Relaxed structures from a DFT study of these cases:
- (cyclopentadienyl)tris(dimethylamido)hafnium adsorbed on a full inhibitor layer of 1,2,4-triazole (bound by triazole → C2H2N3* + ½ H2; 5.4 per nm²) on bare Cu(111)
- the reaction HfCp(NMe2)3 → C11H22HfN3* + H* (by C-H scission; HfCp(NMe2)3 = (cyclopentadienyl)tris(dimethylamido)hafnium) at a full inhibitor layer of 1,2,4-triazole (bound by triazole → C2H2N3* + ½ H2; 5.4 per nm²) on bare Cu(111)
- the reaction HfCp(NMe2)3 → Hf(C5H5)(NMe2)2* + NMe2* (HfCp(NMe2)3 = (cyclopentadienyl)tris(dimethylamido)hafnium) at a full inhibitor layer of 1,2,4-triazole (bound by triazole → C2H2N3* + ½ H2; 5.4 per nm²) on bare Cu(111)
- the reaction [C2H2N3]* + HfCp(NMe2)3 → NMe2* + [C2H2N3]Hf(C5H5)(NMe2)2* (HfCp(NMe2)3 = (cyclopentadienyl)tris(dimethylamido)hafnium) at a full inhibitor layer of 1,2,4-triazole (bound by triazole → C2H2N3* + ½ H2; 5.4 per nm²) on bare Cu(111)
- (cyclopentadienyl)tris(dimethylamido)hafnium adsorbed on a full inhibitor layer of 1,2,4-triazole (bound by triazole → C2H2N3* + ½ H2; 5.4 per nm²), less one molecule per cell, on bare Cu(111)
- the reaction HfCp(NMe2)3 → C11H22HfN3* + H* (by C-H scission; HfCp(NMe2)3 = (cyclopentadienyl)tris(dimethylamido)hafnium) at a full inhibitor layer of 1,2,4-triazole (bound by triazole → C2H2N3* + ½ H2; 5.4 per nm²), less one molecule per cell, on bare Cu(111)

They can include metastable forms and reference structures, such as a clean host or a free molecule. Learned potentials proposed many of the starting structures, and made any amorphous part.

A slab (C27Cu108H39HfN27), relaxed in r2SCAN+rVV10 with the first 54 atoms held:
202
Lattice="13.0813 0 0 -6.5407 11.3288 0 0 0 30" pbc="T T F"
Cu 2.907 0 6
Cu 7.267 0 6
Cu 11.628 0 6
Cu 0.727 1.259 6
Cu 5.087 1.259 6
Cu 9.448 1.259 6
Cu -1.454 2.518 6
Cu 2.907 2.518 6
Cu 7.267 2.518 6
Cu 0.727 3.776 6
Cu 5.087 3.776 6
Cu 9.448 3.776 6
Cu -1.454 5.035 6
Cu 2.907 5.035 6
Cu 7.267 5.035 6
Cu -3.634 6.294 6
Cu 0.727 6.294 6
Cu 5.087 6.294 6
Cu -1.454 7.553 6
Cu 2.907 7.553 6
Cu 7.267 7.553 6
Cu -3.634 8.811 6
Cu 0.727 8.811 6
Cu 5.087 8.811 6
Cu -5.814 10.07 6
Cu -1.453 10.07 6
Cu 2.907 10.07 6
Cu 1.454 0 8.056
Cu 5.814 0 8.056
Cu 10.174 0 8.056
Cu -0.727 1.259 8.056
Cu 3.634 1.259 8.056
Cu 7.994 1.259 8.056
Cu 1.454 2.518 8.056
Cu 5.814 2.518 8.056
Cu 10.174 2.518 8.056
Cu -0.727 3.776 8.056
Cu 3.634 3.776 8.056
Cu 7.994 3.776 8.056
Cu -2.907 5.035 8.056
Cu 1.454 5.035 8.056
Cu 5.814 5.035 8.056
Cu -0.727 6.294 8.056
Cu 3.634 6.294 8.056
Cu 7.994 6.294 8.056
Cu -2.907 7.553 8.056
Cu 1.454 7.553 8.056
Cu 5.814 7.553 8.056
Cu -5.087 8.811 8.056
Cu -0.727 8.811 8.056
Cu 3.634 8.811 8.056
Cu -2.907 10.07 8.056
Cu 1.454 10.07 8.056
Cu 5.814 10.07 8.056
Cu 4.365 5.006 10.048
Cu -0.007 7.524 10.048
Cu 6.54 1.25 10.064
Cu 2.161 1.258 10.131
Cu 10.873 1.279 10.108
Cu -0.02 2.506 10.149
Cu 4.334 2.511 10.105
Cu 2.164 3.727 10.108
Cu 6.529 3.73 10.107
Cu -0.017 5.011 10.111
Cu 8.742 5.01 10.101
Cu -2.183 6.272 10.117
Cu 2.176 6.289 10.099
Cu 6.565 6.282 10.075
Cu 4.344 7.546 10.086
Cu 8.713 7.542 10.148
Cu -2.21 8.797 10.131
Cu 2.177 8.793 10.137
Cu 6.535 8.777 10.089
Cu -4.404 10.036 10.103
Cu -0.024 10.035 10.102
Cu 4.323 10.05 10.091
Cu -2.19 11.286 10.066
Cu 2.196 11.308 10.126
Cu 6.533 11.323 10.078
Cu 8.711 2.509 10.169
Cu 10.884 3.762 10.185
Cu 5.057 1.21 12.023
Cu 2.938 5.003 12.027
Cu 7.26 4.992 12.048
Cu 5.111 6.262 12.025
Cu -3.648 11.283 12.046
Cu 0.694 11.291 12.044
Cu 5.018 11.314 12.019
Cu 0.812 3.772 12.145
Cu 5.097 3.824 12.133
Cu -3.613 6.347 12.138
Cu 0.753 6.318 12.117
Cu -1.414 7.553 12.105
Cu 0.708 8.775 12.126
Cu 5.04 8.83 12.073
Cu 7.2 10.057 12.121
Cu 0.759 1.188 12.17
Cu 9.454 1.202 12.208
Cu 7.164 2.469 12.178
Cu 11.589 2.502 12.214
Cu -1.486 5.033 12.188
Cu 2.986 7.438 12.197
Cu 7.235 7.443 12.194
Cu -3.689 8.813 12.198
Cu -1.416 10.086 12.204
Cu 2.927 2.417 12.269
Cu 9.383 3.742 12.259
Cu 2.83 10.027 12.284
H 0.011 7.586 13.099
N 6.237 9.326 13.797
N 0.539 4.549 13.942
N 0.178 1.305 14.036
N 7.508 1.81 14.025
N 4.582 3.681 14.006
N -0.749 5.022 14.032
N 9.281 5.866 14.01
N 8.804 1.354 14.086
N -0.991 2.025 14.077
N 9.143 4.505 14.131
N 3.035 7.895 14.142
N 6.698 8.048 14.057
N -3.331 9.474 14.059
N -2.075 10.034 14.07
N 3.647 2.692 14.188
N 2.545 9.182 14.22
C 5.652 9.741 14.933
H 5.192 10.713 15.018
C 7.011 1.657 15.249
C 4.936 4.097 15.217
C 1.071 4.703 15.157
C 9.084 6.369 15.223
C -3.878 9.808 15.23
C -1.965 10.656 15.24
C 8.99 0.977 15.345
C 0.539 1.129 15.306
C -0.893 5.415 15.292
C 6.352 7.802 15.315
C -1.228 2.243 15.37
C 8.867 4.299 15.421
H 2.079 4.41 15.395
H 5.685 4.859 15.368
H -3.934 7.424 15.422
C 2.938 7.376 15.356
H 6.011 1.95 15.52
C 3.53 2.57 15.514
C 2.15 9.334 15.474
H -4.874 9.514 15.519
H -1.065 11.167 15.537
H 1.409 0.559 15.584
H 3.268 6.385 15.618
H 9.923 0.575 15.703
H 11.013 2.824 15.712
H -1.812 5.823 15.676
H 8.706 3.326 15.849
H 6.594 6.881 15.822
N 5.713 8.835 15.901
H 1.668 10.216 15.855
H 2.878 1.86 15.989
N 0.214 5.237 16.029
N -3.063 10.538 16.002
N 7.899 1.141 16.112
N 8.821 5.431 16.14
N -0.309 1.692 16.174
N 4.306 3.429 16.194
H -0.074 7.609 16.185
N 2.391 8.243 16.234
H -1.687 8.45 16.625
C -0.616 8.326 16.791
H 4.773 5.576 17.39
H 4.796 7.356 17.483
H 4.39 10.026 17.62
N 0.005 8.983 17.685
C 4.575 6.441 18.034
H -1.801 10.016 18.102
H 2.054 11.309 18.108
H 0.301 6.126 18.249
H -0.297 10.926 18.384
N 3.206 6.425 18.52
C -0.773 9.946 18.462
C 3.786 9.957 18.513
H 3.116 4.316 18.582
Hf 2.084 8.14 18.585
C 2.556 10.615 18.769
H 5.293 6.372 18.868
H -1.149 6.761 19.051
C 2.982 5.182 19.242
C -0.115 6.416 19.223
H -0.762 9.649 19.509
C 4.091 9.147 19.628
H 1.984 5.143 19.669
H 4.958 8.515 19.734
H -0.173 5.493 19.815
N 0.687 7.427 19.889
C 2.106 10.206 20.043
H 3.705 5.074 20.066
H 1.198 10.529 20.528
C 3.046 9.289 20.57
C 0.165 7.711 21.202
H -0.893 8.016 21.161
H 2.986 8.783 21.521
H 0.728 8.504 21.691
H 0.207 6.82 21.844

A slab (C16Cu108H16N24), relaxed in r2SCAN+rVV10 with the first 54 atoms held:
164
Lattice="13.0813 0 0 -6.5407 11.3288 0 0 0 25" pbc="T T F"
Cu 2.907 0 6
Cu 7.267 0 6
Cu 11.628 0 6
Cu 0.727 1.259 6
Cu 5.087 1.259 6
Cu 9.448 1.259 6
Cu -1.454 2.518 6
Cu 2.907 2.518 6
Cu 7.267 2.518 6
Cu 0.727 3.776 6
Cu 5.087 3.776 6
Cu 9.448 3.776 6
Cu -1.454 5.035 6
Cu 2.907 5.035 6
Cu 7.267 5.035 6
Cu -3.634 6.294 6
Cu 0.727 6.294 6
Cu 5.087 6.294 6
Cu -1.454 7.553 6
Cu 2.907 7.553 6
Cu 7.267 7.553 6
Cu -3.634 8.811 6
Cu 0.727 8.811 6
Cu 5.087 8.811 6
Cu -5.814 10.07 6
Cu -1.453 10.07 6
Cu 2.907 10.07 6
Cu 1.454 0 8.056
Cu 5.814 0 8.056
Cu 10.174 0 8.056
Cu -0.727 1.259 8.056
Cu 3.634 1.259 8.056
Cu 7.994 1.259 8.056
Cu 1.454 2.518 8.056
Cu 5.814 2.518 8.056
Cu 10.174 2.518 8.056
Cu -0.727 3.776 8.056
Cu 3.634 3.776 8.056
Cu 7.994 3.776 8.056
Cu -2.907 5.035 8.056
Cu 1.454 5.035 8.056
Cu 5.814 5.035 8.056
Cu -0.727 6.294 8.056
Cu 3.634 6.294 8.056
Cu 7.994 6.294 8.056
Cu -2.907 7.553 8.056
Cu 1.454 7.553 8.056
Cu 5.814 7.553 8.056
Cu -5.087 8.811 8.056
Cu -0.727 8.811 8.056
Cu 3.634 8.811 8.056
Cu -2.907 10.07 8.056
Cu 1.454 10.07 8.056
Cu 5.814 10.07 8.056
Cu 8.715 0 10.076
Cu 2.161 1.254 10.138
Cu 6.533 1.254 10.069
Cu 10.879 1.276 10.113
Cu 4.339 2.519 10.108
Cu 2.17 3.73 10.124
Cu 6.527 3.738 10.121
Cu 0.006 4.998 10.105
Cu 4.355 5.015 10.064
Cu 8.744 5.017 10.105
Cu -2.178 6.271 10.09
Cu 2.169 6.278 10.106
Cu 6.561 6.275 10.073
Cu 0.007 7.551 10.089
Cu 4.338 7.552 10.108
Cu -2.216 8.823 10.107
Cu 2.157 8.782 10.106
Cu 6.537 8.769 10.102
Cu -4.408 10.032 10.112
Cu -0.023 10.041 10.14
Cu 4.354 10.05 10.073
Cu -2.192 11.299 10.078
Cu 6.544 11.312 10.089
Cu -0.013 2.498 10.156
Cu 8.715 2.512 10.163
Cu 10.897 3.772 10.189
Cu 8.725 7.534 10.154
Cu 5.063 1.221 12.039
Cu 5.109 6.278 12.041
Cu -1.454 7.612 12.025
Cu 5.053 11.309 12.038
Cu 7.255 0.002 12.061
Cu 2.926 5.006 12.069
Cu 7.277 4.987 12.065
Cu 0.713 6.341 12.106
Cu 5.035 8.835 12.131
Cu 2.897 10.049 12.054
Cu -3.656 11.263 12.063
Cu 0.748 1.146 12.193
Cu 9.475 1.181 12.195
Cu 2.93 2.385 12.242
Cu 7.175 2.497 12.18
Cu 11.588 2.53 12.21
Cu 0.82 3.687 12.18
Cu 9.405 3.733 12.228
Cu 5.096 3.843 12.158
Cu -1.407 5.072 12.172
Cu -3.565 6.325 12.158
Cu 7.272 7.413 12.166
Cu 2.966 7.469 12.182
Cu -3.693 8.8 12.203
Cu 0.712 8.859 12.219
Cu 7.196 10.014 12.164
Cu -1.426 10.104 12.231
N -0.199 5.523 13.789
N 6.153 9.127 13.862
N 8.718 1.121 14.024
N 0.081 1.254 14.034
N 7.48 1.728 13.974
N 4.464 3.737 14.013
N 0.682 4.469 14.008
N 9.49 5.789 14.036
N 2.431 7.734 14.036
N 6.744 7.884 14.018
N -3.323 9.403 14.049
N -1.058 2.027 14.061
N 3.629 2.648 14.113
N 9.171 4.45 14.071
N 1.384 8.634 14.061
N -2.074 9.986 14.102
C -0.394 6.082 15.001
H -1.025 6.947 15.136
C 5.638 9.429 15.072
C 6.948 1.559 15.187
C -3.885 9.657 15.235
C 8.823 0.628 15.259
C 0.381 1.012 15.312
C 4.747 4.1 15.266
C 0.928 4.489 15.312
C 9.433 6.209 15.298
C 6.535 7.548 15.287
C 2.809 7.584 15.307
C 1.227 8.953 15.349
H 5.116 10.354 15.263
C -1.99 10.537 15.315
C 11.741 2.202 15.351
C 3.499 2.426 15.423
C 8.924 4.181 15.358
H 5.987 1.958 15.465
H 5.396 4.931 15.496
H -4.871 9.316 15.505
H 9.688 0.085 15.605
H 1.216 0.395 15.607
H 3.611 6.927 15.603
H -3.44 7.227 15.583
H 10.912 2.799 15.691
H 8.638 3.207 15.717
H 6.914 6.634 15.721
H 0.474 9.641 15.693
H -1.119 11.069 15.658
H 2.922 1.611 15.83
H 1.577 3.783 15.801
N 7.749 0.884 16.016
N 0.276 5.47 15.962
N 5.862 8.485 15.978
N -3.09 10.351 16.053
N -0.477 1.579 16.164
N 4.17 3.309 16.175
N 9.081 5.244 16.153
N 2.092 8.329 16.151

A slab (C27Cu108H39HfN27), relaxed in r2SCAN+rVV10 with the first 54 atoms held:
202
Lattice="13.0813 0 0 -6.5407 11.3288 0 0 0 30" pbc="T T F"
Cu 2.907 0 6
Cu 7.267 0 6
Cu 11.628 0 6
Cu 0.727 1.259 6
Cu 5.087 1.259 6
Cu 9.448 1.259 6
Cu -1.454 2.518 6
Cu 2.907 2.518 6
Cu 7.267 2.518 6
Cu 0.727 3.776 6
Cu 5.087 3.776 6
Cu 9.448 3.776 6
Cu -1.454 5.035 6
Cu 2.907 5.035 6
Cu 7.267 5.035 6
Cu -3.634 6.294 6
Cu 0.727 6.294 6
Cu 5.087 6.294 6
Cu -1.454 7.553 6
Cu 2.907 7.553 6
Cu 7.267 7.553 6
Cu -3.634 8.811 6
Cu 0.727 8.811 6
Cu 5.087 8.811 6
Cu -5.814 10.07 6
Cu -1.453 10.07 6
Cu 2.907 10.07 6
Cu 1.454 0 8.056
Cu 5.814 0 8.056
Cu 10.174 0 8.056
Cu -0.727 1.259 8.056
Cu 3.634 1.259 8.056
Cu 7.994 1.259 8.056
Cu 1.454 2.518 8.056
Cu 5.814 2.518 8.056
Cu 10.174 2.518 8.056
Cu -0.727 3.776 8.056
Cu 3.634 3.776 8.056
Cu 7.994 3.776 8.056
Cu -2.907 5.035 8.056
Cu 1.454 5.035 8.056
Cu 5.814 5.035 8.056
Cu -0.727 6.294 8.056
Cu 3.634 6.294 8.056
Cu 7.994 6.294 8.056
Cu -2.907 7.553 8.056
Cu 1.454 7.553 8.056
Cu 5.814 7.553 8.056
Cu -5.087 8.811 8.056
Cu -0.727 8.811 8.056
Cu 3.634 8.811 8.056
Cu -2.907 10.07 8.056
Cu 1.454 10.07 8.056
Cu 5.814 10.07 8.056
Cu 6.527 1.248 10.035
Cu -0.021 2.484 10.048
Cu -2.202 8.771 10.041
Cu 2.198 1.245 10.12
Cu 4.352 2.55 10.091
Cu 8.704 2.478 10.099
Cu 2.207 3.783 10.098
Cu 10.896 3.757 10.099
Cu -0.027 5.041 10.095
Cu 8.697 5.03 10.104
Cu 0.006 7.542 10.093
Cu 4.353 7.524 10.107
Cu 2.161 8.788 10.099
Cu 6.571 8.8 10.107
Cu -0.004 10.056 10.08
Cu 4.347 10.057 10.079
Cu -2.222 11.309 10.059
Cu 2.173 11.314 10.131
Cu 6.518 11.288 10.094
Cu 10.883 1.24 10.151
Cu 6.511 3.768 10.164
Cu 4.352 5.031 10.207
Cu -2.21 6.216 10.159
Cu 2.181 6.285 10.173
Cu 6.533 6.277 10.155
Cu 8.72 7.513 10.159
Cu -4.372 10.066 10.152
Cu 0.719 1.242 12.028
Cu 5.039 1.241 11.973
Cu 0.753 3.741 11.965
Cu 9.407 3.715 12.038
Cu -1.474 7.5 12.036
Cu 5.118 8.825 12.032
Cu -1.502 10.056 12.01
Cu 7.205 2.446 12.114
Cu 11.622 2.477 12.132
Cu 0.641 6.303 12.147
Cu -3.607 8.767 12.104
Cu 0.593 8.836 12.145
Cu 2.909 10.058 12.101
Cu 0.636 11.305 12.088
Cu 2.876 2.5 12.156
Cu 7.275 4.967 12.174
Cu 5.04 6.285 12.203
Cu 2.918 7.611 12.175
Cu 7.303 7.591 12.171
Cu -5.756 10.117 12.221
Cu 5.033 11.304 12.152
Cu 2.937 0.04 12.272
Cu 9.459 1.236 12.259
Cu 5.082 3.772 12.302
Cu -1.447 4.932 12.322
Cu 2.86 5.067 12.285
Cu -3.563 6.259 12.278
N 7.313 1.073 13.765
N -1.188 3.489 13.795
H 0.957 3.395 13.881
N 2.62 8.742 13.902
N -3.096 9.263 13.901
N 3.372 2.606 14.05
N 8.046 4.877 13.989
N 5.497 6.781 14.048
N 6.64 7.541 14.025
N 1.282 9.089 13.977
N 5.5 11.002 14.026
N 0.958 6.117 14.075
N 6.848 10.749 14.113
N 8.608 1.151 14.237
N 9.061 5.771 14.23
N -3.114 10.587 14.247
N 4.484 3.381 14.263
N 2.148 5.486 14.33
H 9.878 3.396 14.419
C 0.059 3.167 14.47
H 5.448 0.993 14.745
H 0.099 2.099 14.727
C 6.517 1.058 14.846
C 10.88 3.259 14.809
H -2.415 7.543 14.864
C -2.566 8.604 14.924
C 2.96 2.196 15.244
H 10.954 2.23 15.184
H 7.065 3.495 15.239
C 7.78 4.292 15.158
C 0.355 6.313 15.226
C 3.07 8.812 15.165
C 5.245 6.563 15.334
H -0.596 6.803 15.331
C 6.981 7.718 15.3
C 1.041 9.34 15.256
C 5.069 11.138 15.278
H 2.096 1.563 15.371
H 0.147 3.727 15.409
H 4.095 8.616 15.43
C -5.964 10.767 15.422
C 9.296 5.662 15.54
C -2.61 10.612 15.488
H 4.031 11.292 15.508
C 8.471 1.191 15.56
C 4.658 3.366 15.588
C 2.188 5.329 15.638
H 7.864 8.26 15.592
H 0.07 9.636 15.623
H -2.044 3.922 15.67
H 4.385 6.016 15.66
H -4.98 10.59 15.818
N -2.261 9.399 15.95
N 7.192 1.13 15.983
N 2.127 9.172 16.035
H 4.029 0.181 16.078
H 5.442 3.903 16.094
H -3.042 6.237 16.068
H 9.299 1.296 16.242
N 3.737 2.639 16.24
H 2.96 4.818 16.185
N 8.526 4.758 16.158
N 6.134 7.131 16.155
N 6.043 11.004 16.184
N 1.091 5.836 16.255
H 0.043 2.233 17.211
H -1.06 8.07 17.379
H 1.53 3.121 17.602
C 0.58 2.753 18.013
H 4.471 6.025 18.133
H 10.994 2.918 18.212
H 3.107 7.141 18.153
C -0.725 7.62 18.304
Hf 0.761 5.577 18.433
N -0.228 3.837 18.577
H 1.209 8.659 18.643
C 3.589 6.329 18.712
H 0.828 2.005 18.777
H -2.381 6.228 18.819
N 2.679 5.209 18.921
C -1.498 3.324 19.046
H 4.138 3.688 18.964
C 0.46 7.966 19
C -1.437 6.683 19.082
H -2.085 4.104 19.525
C 3.337 4.103 19.588
H 3.951 6.745 19.662
H -1.347 2.507 19.764
H 2.629 3.303 19.799
C 0.485 7.234 20.211
C -0.684 6.426 20.254
H 3.781 4.428 20.538
H -0.952 5.745 21.047
H 1.256 7.275 20.965

A slab (C27Cu108H39HfN27), relaxed in r2SCAN+rVV10 with the first 54 atoms held:
202
Lattice="13.0813 0 0 -6.5407 11.3288 0 0 0 30" pbc="T T F"
Cu 2.907 0 6
Cu 7.267 0 6
Cu 11.628 0 6
Cu 0.727 1.259 6
Cu 5.087 1.259 6
Cu 9.448 1.259 6
Cu -1.454 2.518 6
Cu 2.907 2.518 6
Cu 7.267 2.518 6
Cu 0.727 3.776 6
Cu 5.087 3.776 6
Cu 9.448 3.776 6
Cu -1.454 5.035 6
Cu 2.907 5.035 6
Cu 7.267 5.035 6
Cu -3.634 6.294 6
Cu 0.727 6.294 6
Cu 5.087 6.294 6
Cu -1.454 7.553 6
Cu 2.907 7.553 6
Cu 7.267 7.553 6
Cu -3.634 8.811 6
Cu 0.727 8.811 6
Cu 5.087 8.811 6
Cu -5.814 10.07 6
Cu -1.453 10.07 6
Cu 2.907 10.07 6
Cu 1.454 0 8.056
Cu 5.814 0 8.056
Cu 10.174 0 8.056
Cu -0.727 1.259 8.056
Cu 3.634 1.259 8.056
Cu 7.994 1.259 8.056
Cu 1.454 2.518 8.056
Cu 5.814 2.518 8.056
Cu 10.174 2.518 8.056
Cu -0.727 3.776 8.056
Cu 3.634 3.776 8.056
Cu 7.994 3.776 8.056
Cu -2.907 5.035 8.056
Cu 1.454 5.035 8.056
Cu 5.814 5.035 8.056
Cu -0.727 6.294 8.056
Cu 3.634 6.294 8.056
Cu 7.994 6.294 8.056
Cu -2.907 7.553 8.056
Cu 1.454 7.553 8.056
Cu 5.814 7.553 8.056
Cu -5.087 8.811 8.056
Cu -0.727 8.811 8.056
Cu 3.634 8.811 8.056
Cu -2.907 10.07 8.056
Cu 1.454 10.07 8.056
Cu 5.814 10.07 8.056
Cu -2.19 8.802 10.044
Cu 6.527 1.242 10.056
Cu 2.186 1.263 10.076
Cu -0.013 2.514 10.069
Cu 4.342 2.534 10.107
Cu 8.72 2.489 10.098
Cu 10.877 3.737 10.088
Cu 6.507 3.777 10.131
Cu 0.022 5.028 10.099
Cu 8.711 5.037 10.1
Cu -2.214 6.278 10.053
Cu 6.54 6.274 10.147
Cu 0.043 7.539 10.094
Cu 4.363 7.517 10.122
Cu 2.177 8.778 10.098
Cu 6.55 8.79 10.116
Cu -0.001 10.049 10.139
Cu 4.348 10.048 10.079
Cu -4.379 10.051 10.108
Cu -2.188 11.302 10.069
Cu 2.158 11.327 10.114
Cu 6.511 11.288 10.085
Cu 10.897 1.228 10.159
Cu 2.16 3.761 10.192
Cu 4.336 5.008 10.192
Cu 2.198 6.272 10.184
Cu 8.715 7.546 10.166
Cu 0.722 1.206 11.995
Cu 5.055 1.216 12.032
Cu 7.229 2.459 12.048
Cu -1.499 5.049 11.998
Cu -1.427 7.53 11.97
Cu 2.882 10.071 12.047
Cu 2.918 0.015 12.079
Cu 9.426 3.738 12.103
Cu 5.097 8.814 12.078
Cu -1.489 10.044 12.126
Cu 7.178 0.007 12.162
Cu 9.485 1.248 12.216
Cu 2.862 2.442 12.2
Cu 11.626 2.468 12.156
Cu 0.647 3.731 12.199
Cu 7.296 4.966 12.153
Cu 5.058 6.227 12.18
Cu -3.557 6.348 12.199
Cu 0.658 6.306 12.192
Cu 2.958 7.564 12.183
Cu 7.309 7.58 12.188
Cu -3.583 8.827 12.152
Cu 0.675 8.839 12.186
Cu -5.717 10.083 12.179
Cu 5.046 11.267 12.179
Cu 5.115 3.726 12.276
Cu 2.861 4.974 12.28
N -0.471 3.097 13.754
N 8.394 4.669 13.846
N -2.605 9.282 13.871
N 7.523 0.761 13.968
N 5.592 6.52 14.035
N 6.704 7.325 14.048
N 2.667 8.34 14.01
N 1.414 8.915 14.02
N 5.446 10.52 14.004
N 8.86 1.056 14.112
H 0.822 1.457 14.084
N 3.556 2.372 14.054
H -1.554 4.881 14.097
N 9.234 5.727 14.116
N 1.045 5.991 14.127
N 6.813 10.381 14.06
N 4.668 3.172 14.197
N 2.136 5.159 14.212
H -1.88 7.359 14.366
C 0.174 2.147 14.637
C -1.333 3.924 14.585
N -2.824 10.411 14.619
C -2.136 8.35 14.717
H 10.795 3.431 14.807
C 8.189 4.057 15.023
H 7.568 3.183 15.1
C 7.01 0.776 15.201
H -0.555 1.55 15.199
C 3.322 1.848 15.253
C 5.376 6.194 15.305
C 7.064 7.418 15.326
C 3.051 8.306 15.286
C 1.146 9.172 15.297
C 5.039 10.561 15.28
H 5.968 0.569 15.389
H 2.515 1.161 15.437
C 9.041 1.224 15.422
H 0.807 2.674 15.361
C 9.461 5.659 15.425
C 0.607 6.179 15.351
C -5.962 10.376 15.352
C 5.006 3.068 15.484
H -0.858 4.154 15.549
C 2.277 4.873 15.49
H 4.544 5.587 15.605
H -0.229 6.804 15.611
H 4.016 7.945 15.598
H 7.931 7.97 15.646
H 0.215 9.6 15.624
H 4.002 10.645 15.554
H -4.947 10.287 15.698
H 9.992 1.501 15.848
H 5.831 3.601 15.928
H 3.032 4.228 15.905
C -2.472 10.065 15.851
N 8.833 4.635 16.029
H -3.008 6.37 15.958
N -2.046 8.782 15.967
N 7.919 1.055 16.14
N 6.261 6.734 16.149
N 2.136 8.809 16.124
N 4.192 2.259 16.183
N 6.047 10.478 16.152
N 1.345 5.494 16.257
H -2.518 10.755 16.682
H 0.469 1.76 17.406
H -0.704 7.719 17.564
H 1.955 2.698 17.666
H 4.87 5.702 18.031
C 1.037 2.336 18.145
H 3.476 6.777 18.051
H 11.472 2.437 18.48
Hf 1.174 5.2 18.456
C -0.319 7.254 18.461
C 3.988 5.988 18.615
N 0.236 3.436 18.685
H 1.633 8.276 18.73
H 1.339 1.641 18.94
H 4.609 3.36 18.872
N 3.112 4.845 18.852
H -1.949 5.848 19.012
C 0.902 7.574 19.106
C -0.992 6.291 19.244
C -0.994 2.92 19.25
C 3.819 3.768 19.515
H 4.347 6.429 19.555
H -1.583 3.714 19.702
H 3.139 2.954 19.766
H -0.784 2.164 20.018
C 0.987 6.802 20.29
H 4.287 4.12 20.444
C -0.181 5.996 20.367
H 1.799 6.815 21.001
H -0.408 5.289 21.15
